Relaxed structures: Bi(0001) on ZrO2-ended BaZrO3(001) (cubic perovskite structure)

The metal film is strained to fit the substrate, and the learned potential PET-MAD placed it. DFT then relaxed the substrate's upper half and the film's two nearest planes, with the rest of the film rigid.

The strained film alone (42 Bi atoms), relaxed in r2SCAN+rVV10:
42
Lattice="4.1933 0 0 0 29.353 0 0 0 30.4973" pbc="T T F"
Bi 3.218 1.892 14.898
Bi 0.822 6.085 14.891
Bi 2.634 10.282 14.905
Bi 0.222 14.474 14.894
Bi 2.025 18.672 14.902
Bi 3.808 22.86 14.892
Bi 1.413 27.058 14.904
Bi 1.092 3.376 16.5
Bi 2.893 7.563 16.499
Bi 0.507 11.763 16.509
Bi 2.291 15.953 16.502
Bi 4.093 20.152 16.508
Bi 1.683 24.34 16.5
Bi 3.484 28.537 16.511
Bi 1.289 1.067 19.06
Bi 3.087 5.26 19.06
Bi 0.69 9.454 19.06
Bi 2.487 13.647 19.06
Bi 0.091 17.84 19.06
Bi 1.888 22.033 19.06
Bi 3.686 26.227 19.06
Bi 3.286 2.465 20.673
Bi 0.89 6.658 20.673
Bi 2.687 10.851 20.673
Bi 0.291 15.044 20.673
Bi 2.088 19.238 20.673
Bi 3.885 23.431 20.673
Bi 1.489 27.624 20.673
Bi 1.09 3.862 23.071
Bi 2.887 8.056 23.071
Bi 0.491 12.249 23.071
Bi 2.288 16.442 23.071
Bi 4.085 20.636 23.071
Bi 1.689 24.829 23.071
Bi 3.486 29.022 23.071
Bi 1.289 1.067 24.684
Bi 3.087 5.26 24.684
Bi 0.69 9.454 24.684
Bi 2.487 13.647 24.684
Bi 0.091 17.84 24.684
Bi 1.888 22.033 24.684
Bi 3.686 26.227 24.684

The substrate's slab alone (14 Ba, 42 O and 14 Zr atoms), relaxed in r2SCAN+rVV10:
70
Lattice="4.1933 0 0 0 29.353 0 0 0 30.4973" pbc="T T F"
O 2.098 2.1 5.5
O 2.098 6.293 5.5
O 2.098 10.487 5.5
O 2.098 14.68 5.5
O 2.098 18.873 5.5
O 2.098 23.067 5.5
O 2.098 27.26 5.5
Ba 4.192 4.19 5.616
Ba 4.192 8.383 5.616
Ba 4.192 12.576 5.616
Ba 4.192 16.77 5.616
Ba 4.192 20.963 5.616
Ba 4.192 25.156 5.616
Ba 4.192 29.35 5.616
O 2.097 0 7.541
O 0 2.097 7.541
Zr 2.097 2.097 7.541
O 2.097 4.193 7.541
O 0 6.29 7.541
Zr 2.097 6.29 7.541
O 2.097 8.387 7.541
O 0 10.483 7.541
Zr 2.097 10.483 7.541
O 2.097 12.58 7.541
O 0 14.676 7.541
Zr 2.097 14.676 7.541
O 2.097 16.773 7.541
O 0 18.87 7.541
Zr 2.097 18.87 7.541
O 2.097 20.966 7.541
O 0 23.063 7.541
Zr 2.097 23.063 7.541
O 2.097 25.16 7.541
O 0 27.256 7.541
Zr 2.097 27.256 7.541
O 2.096 2.096 9.696
O 2.096 6.289 9.696
O 2.096 10.482 9.696
O 2.096 14.676 9.696
O 2.096 18.869 9.696
O 2.096 23.062 9.696
O 2.096 27.256 9.696
Ba 0 -0.001 9.779
Ba 0 4.193 9.779
Ba 0 8.386 9.779
Ba 0 12.579 9.779
Ba 0 16.773 9.779
Ba 0 20.966 9.779
Ba 0 25.159 9.779
O 2.095 -0.001 11.701
Zr 2.096 2.095 11.671
O 4.192 2.095 11.701
O 2.095 4.192 11.701
Zr 2.096 6.288 11.671
O 4.192 6.288 11.701
O 2.095 8.385 11.701
Zr 2.096 10.482 11.671
O 4.192 10.482 11.701
O 2.095 12.578 11.701
Zr 2.096 14.675 11.671
O 4.192 14.675 11.701
O 2.095 16.772 11.701
Zr 2.096 18.868 11.671
O 4.192 18.868 11.701
O 2.095 20.965 11.701
Zr 2.096 23.061 11.671
O 4.192 23.061 11.701
O 2.095 25.158 11.701
Zr 2.096 27.255 11.671
O 4.192 27.255 11.701

The strained film alone (42 Bi atoms), relaxed in r2SCAN+rVV10:
42
Lattice="4.1933 0 0 0 29.353 0 0 0 30.4973" pbc="T T F"
Bi 3.086 1.71 13.693
Bi 0.69 5.904 13.693
Bi 2.487 10.097 13.693
Bi 0.091 14.29 13.693
Bi 1.888 18.484 13.693
Bi 3.685 22.677 13.693
Bi 1.289 26.87 13.693
Bi 0.96 3.187 15.298
Bi 2.757 7.38 15.298
Bi 0.361 11.573 15.298
Bi 2.158 15.767 15.298
Bi 3.955 19.96 15.298
Bi 1.559 24.153 15.299
Bi 3.356 28.346 15.299
Bi 1.263 0.963 17.908
Bi 3.06 5.156 17.908
Bi 0.664 9.349 17.908
Bi 2.461 13.543 17.908
Bi 0.064 17.736 17.908
Bi 1.862 21.929 17.908
Bi 3.659 26.122 17.908
Bi 3.259 2.36 19.521
Bi 0.863 6.554 19.521
Bi 2.66 10.747 19.521
Bi 0.264 14.94 19.521
Bi 2.061 19.134 19.521
Bi 3.858 23.327 19.521
Bi 1.462 27.52 19.521
Bi 1.063 3.758 21.919
Bi 2.86 7.952 21.919
Bi 0.464 12.145 21.919
Bi 2.261 16.338 21.919
Bi 4.058 20.531 21.919
Bi 1.662 24.725 21.919
Bi 3.459 28.918 21.919
Bi 1.263 0.963 23.532
Bi 3.06 5.156 23.532
Bi 0.664 9.349 23.532
Bi 2.461 13.543 23.532
Bi 0.064 17.736 23.532
Bi 1.862 21.929 23.532
Bi 3.659 26.122 23.532
